Relaxed surfaces of O7Mg6Ti4Cd2 (P-3m1)

Miller indices refer to the conventional cell with roughly a = 3.0 Å, c = 29.3 Å. A slab's termination, or an adsorbate's site, needn't be the most stable one. Unless it was free, the lattice is the bulk crystal's, which may come from another functional.

A (0001) slab (2 Cd, 6 Mg, 7 O and 4 Ti atoms), relaxed in r2SCAN:
19
Lattice="2.9719 0 0 -1.486 2.5737 0 0 0 41.3091" pbc="T T F"
Cd 1.486 0.858 7.259
Ti 0 1.716 9.832
Ti 1.486 0.858 12.004
O 0 0 13.395
Mg 0 1.716 14.584
O 1.486 0.858 15.799
Mg 0 0 17.013
O 0 1.716 18.227
Mg 1.486 0.858 19.441
O 0 0 20.655
Mg 0 1.716 21.868
O 1.486 0.858 23.082
Mg 0 0 24.296
O 0 1.716 25.51
Mg 1.486 0.858 26.725
O 0 0 27.915
Ti 0 1.716 29.305
Ti 1.486 0.858 31.477
Cd 0 1.716 34.05
